Relaxed structures: P42/mnm TaO2(110) on P63/mmc Li3P(0001)

4 cells of TaO2(110) on 5 of Li3P(0001), with [1-1-1] along [1-100]; the film is strained by +1.2% and −4.6% in the plane and +0.9% along its normal. The learned potential PET-MAD placed the film on the substrate, for up to three pairs of terminations. DFT then relaxed up to 6 Å on each side of the interface, with the rest of the substrate held and the rest of the film rigid, and the same atoms of each slab alone.

The interface (90 Li, 64 O, 30 P and 32 Ta atoms), relaxed in r2SCAN+rVV10:
216
Lattice="0 7.3111 0 -10.5526 -3.6555 0 0 0 50.4" pbc="T T F"
Li -8.441 -2.435 7.051
Li -10.551 1.22 7.051
Li -6.33 1.22 7.051
Li -2.109 1.22 7.051
Li -4.22 4.876 7.051
P -6.332 -1.218 8.185
P -8.443 2.437 8.185
P -4.222 2.437 8.185
P -0.001 2.437 8.185
P -2.111 6.093 8.185
Li -8.443 0 8.299
Li -4.221 0 8.299
Li 0 0 8.299
Li -6.332 3.655 8.299
Li -2.111 3.655 8.299
Li -8.444 -2.437 9.475
Li -6.333 1.218 9.475
Li -2.112 1.218 9.475
Li -4.223 4.874 9.475
Li -0.002 4.874 9.475
Li -6.334 -1.218 10.71
Li -8.444 2.437 10.71
Li -4.223 2.437 10.71
Li -0.002 2.437 10.71
Li -2.113 6.093 10.71
P -8.442 -2.437 11.949
Li -8.442 0 11.949
Li -4.221 0 11.949
Li 0 0 11.949
P -6.332 1.219 11.949
P -2.111 1.219 11.949
Li -6.332 3.656 11.949
Li -2.111 3.656 11.949
P -4.221 4.874 11.949
P 0 4.874 11.949
Li -6.332 -1.218 13.2
Li -8.442 2.437 13.2
Li -4.221 2.437 13.2
Li 0 2.437 13.2
Li -2.111 6.093 13.2
Li -8.442 -2.437 14.464
Li -6.332 1.219 14.464
Li -2.111 1.219 14.464
Li -4.221 4.874 14.464
Li 0 4.874 14.464
P -6.332 -1.218 15.715
Li -8.442 0 15.715
Li -4.221 0 15.715
Li 0 0 15.715
P -8.442 2.437 15.715
P -4.221 2.437 15.715
P 0 2.437 15.715
Li -6.332 3.656 15.715
Li -2.111 3.656 15.715
P -2.111 6.093 15.715
Li -8.442 -2.437 16.967
Li -6.332 1.219 16.967
Li -2.111 1.219 16.967
Li -4.221 4.874 16.967
Li 0 4.874 16.967
Li -6.332 -1.218 18.231
Li -8.442 2.437 18.231
Li -4.221 2.437 18.231
Li 0 2.437 18.231
Li -2.111 6.093 18.231
P -8.442 -2.437 19.482
Li -8.442 0 19.482
Li -4.221 0 19.482
Li 0 0 19.482
P -6.332 1.219 19.482
P -2.111 1.219 19.482
Li -6.332 3.656 19.482
Li -2.111 3.656 19.482
P -4.221 4.874 19.482
P 0 4.874 19.482
Li -6.332 -1.218 20.733
Li -8.442 2.437 20.733
Li -4.221 2.437 20.733
Li 0 2.437 20.733
Li -2.111 6.093 20.733
Li -8.442 -2.437 21.998
Li -6.332 1.219 21.998
Li -2.111 1.219 21.998
Li -4.221 4.874 21.998
Li 0 4.874 21.998
P -6.334 -1.192 23.234
Li -4.226 0.005 23.218
P -4.263 2.436 23.176
Li -8.461 0.005 23.262
P -0.038 2.437 23.261
Li -10.552 3.653 23.314
Li -6.359 3.675 23.302
Li -2.13 3.653 23.256
P -2.109 6.083 23.281
P -8.437 2.439 23.426
Li -6.389 1.159 24.436
Li -2.175 1.199 24.426
Li -4.256 4.899 24.404
Li -8.525 -2.227 24.501
Li -10.507 1.169 24.487
Li -3.97 2.637 25.562
Li -6.327 -1.552 25.794
Li -2.628 6.321 25.841
Li -0.161 1.828 25.97
Li -7.915 3.167 26.342
P -4.346 4.746 26.835
P -8.482 -1.779 26.915
P -2.46 1.23 26.876
Li -2.182 3.634 27.214
Li -9.343 0.381 27.917
Li -4.144 -0.261 28.014
Li -4.602 2.475 27.956
Li -6.368 4.575 28.359
Li -7.066 -0.394 28.509
Li -1.638 -0.512 28.643
P -7.103 2.061 28.552
Li -0.822 1.939 28.753
Li -8.943 3.889 28.783
P -0.854 4.394 29.106
Li -3.424 4.96 29.107
O -3.367 -0.56 29.702
O -6.178 -1.392 29.771
O -0.802 0.501 30.03
O -8.783 -2.213 30.196
O -4.007 4.375 30.846
Ta -7.303 1.917 31.007
O -3.003 1.937 31.14
O -5.527 0.867 31.182
Ta -4.718 -0.962 31.312
Ta -2.374 -0.019 31.348
O -8.239 0.124 31.311
O -9.207 2.747 31.257
Ta -2.046 3.741 31.349
Ta -7.296 -1.648 31.354
Ta -10.156 0.956 31.444
Ta -10.112 -2.789 31.48
O -6.629 3.781 31.46
Ta -4.883 2.721 31.595
O -0.281 2.698 31.558
O -1.319 5.676 31.711
O -8.715 -2.247 32.844
O -6.092 -1.271 32.899
O -3.547 -0.418 32.927
O -0.945 0.578 32.883
O -7.405 1.85 33.279
O -2.198 3.749 33.316
O -10.095 0.929 33.395
O -4.785 2.774 33.436
Ta -8.852 -2.289 34.867
Ta -6.06 -1.255 34.895
O -7.994 -0.454 34.906
Ta -3.576 -0.443 34.901
O -5.276 0.636 34.93
Ta -0.781 0.558 34.876
Ta -8.655 1.393 34.851
O -2.702 1.404 34.91
Ta -6.26 2.361 34.894
O -0.013 2.448 34.92
O -9.631 3.125 34.879
Ta -3.395 3.234 34.942
O -6.92 4.209 34.894
Ta -0.932 4.21 34.906
O -4.358 4.968 34.897
O -1.653 6.031 34.922
O -10.087 0.969 36.441
O -7.449 1.883 36.441
O -4.811 2.797 36.441
O -2.173 3.711 36.441
O -8.767 -2.228 36.914
O -6.129 -1.314 36.914
O -3.491 -0.4 36.914
O -0.853 0.514 36.914
Ta -10.086 -2.686 38.382
Ta -7.448 -1.772 38.382
Ta -4.81 -0.858 38.382
Ta -2.172 0.056 38.382
O -8.261 0.021 38.545
O -5.622 0.935 38.545
Ta -10.085 0.971 38.47
O -2.984 1.849 38.545
Ta -7.446 1.885 38.47
O -9.272 2.834 38.549
Ta -4.808 2.798 38.47
O -0.346 2.762 38.545
O -6.634 3.748 38.549
Ta -2.17 3.712 38.47
O -3.996 4.661 38.549
O -1.358 5.575 38.549
O -8.766 -2.228 39.947
O -6.128 -1.315 39.947
O -3.49 -0.401 39.947
O -0.852 0.513 39.947
O -10.083 0.962 40.628
O -7.444 1.876 40.628
O -4.806 2.789 40.628
O -2.168 3.703 40.628
Ta -8.763 -2.231 41.79
Ta -6.125 -1.317 41.79
Ta -3.487 -0.403 41.79
Ta -0.848 0.51 41.79
Ta -8.762 1.418 42.139
Ta -6.124 2.332 42.139
Ta -3.486 3.246 42.139
Ta -0.847 4.16 42.139
O -7.938 -0.472 42.288
O -5.3 0.442 42.288
O -2.662 1.355 42.288
O -0.024 2.269 42.288
O -9.589 3.311 42.265
O -6.951 4.225 42.265
O -4.313 5.139 42.265
O -1.675 6.053 42.265
O -10.085 0.973 43.427
O -7.447 1.887 43.427
O -4.809 2.801 43.427
O -2.171 3.715 43.427

The strained slab of P42/mnm TaO2(110) alone (64 O and 32 Ta atoms), relaxed in r2SCAN+rVV10:
96
Lattice="0 7.3111 0 -10.5526 -3.6555 0 0 0 26.88" pbc="T T F"
O -3.534 -0.525 6.508
O -6.262 -1.034 6.563
O -8.778 -2.285 6.726
O -0.942 0.48 6.716
O -3.097 1.954 7.846
O -9.28 2.648 7.841
O -6.659 3.692 7.812
O -3.992 4.478 7.813
Ta -10.11 -2.821 7.895
Ta -7.361 -1.671 7.925
O -8.357 0.13 7.92
Ta -2.441 0.054 7.9
O -0.369 2.762 7.884
O -1.41 5.53 7.924
Ta -4.83 -1.02 7.999
O -5.619 0.95 7.98
Ta -7.402 1.88 8.272
Ta -2.128 3.7 8.272
Ta -10.217 0.917 8.363
Ta -4.933 2.762 8.374
O -8.85 -2.271 9.471
O -0.896 0.51 9.472
O -6.242 -1.268 9.566
O -3.51 -0.446 9.556
O -7.547 1.886 10.113
O -2.259 3.679 10.116
O -10.134 0.968 10.197
O -4.861 2.834 10.204
Ta -8.922 -2.273 11.505
Ta -0.834 0.548 11.488
Ta -6.11 -1.26 11.613
O -8.047 -0.434 11.635
Ta -3.641 -0.445 11.594
O -5.355 0.644 11.612
O -2.747 1.397 11.617
O -0.089 2.449 11.623
O -9.673 3.142 11.646
O -6.997 4.205 11.595
O -1.714 6.02 11.631
Ta -8.752 1.395 11.736
Ta -6.289 2.38 11.73
Ta -3.472 3.219 11.738
Ta -1.004 4.199 11.732
O -4.392 4.971 11.66
O -10.153 0.968 13.213
O -7.515 1.882 13.213
O -4.876 2.796 13.213
O -2.238 3.71 13.213
O -8.833 -2.229 13.686
O -6.195 -1.315 13.686
O -3.557 -0.401 13.686
O -0.918 0.512 13.686
Ta -10.152 -2.687 15.154
Ta -7.513 -1.773 15.154
Ta -4.875 -0.859 15.154
Ta -2.237 0.055 15.154
Ta -10.15 0.969 15.242
Ta -7.512 1.883 15.242
Ta -4.874 2.797 15.242
Ta -2.236 3.711 15.242
O -8.326 0.019 15.317
O -5.688 0.933 15.317
O -3.05 1.847 15.317
O -9.338 2.832 15.321
O -0.412 2.761 15.317
O -6.7 3.746 15.321
O -4.062 4.66 15.321
O -1.423 5.574 15.321
O -8.832 -2.23 16.719
O -6.194 -1.316 16.719
O -3.556 -0.402 16.719
O -0.918 0.512 16.719
O -10.148 0.961 17.4
O -7.51 1.874 17.4
O -4.872 2.788 17.4
O -2.234 3.702 17.4
Ta -8.829 -2.232 18.562
Ta -6.19 -1.318 18.562
Ta -3.552 -0.405 18.562
Ta -0.914 0.509 18.562
Ta -8.827 1.417 18.911
Ta -6.189 2.331 18.911
Ta -3.551 3.245 18.911
Ta -0.913 4.158 18.911
O -9.655 3.31 19.037
O -7.017 4.224 19.037
O -4.379 5.138 19.037
O -1.74 6.052 19.037
O -8.004 -0.473 19.06
O -5.366 0.44 19.06
O -2.728 1.354 19.06
O -0.089 2.268 19.06
O -10.151 0.972 20.199
O -7.513 1.886 20.199
O -4.875 2.8 20.199
O -2.236 3.714 20.199
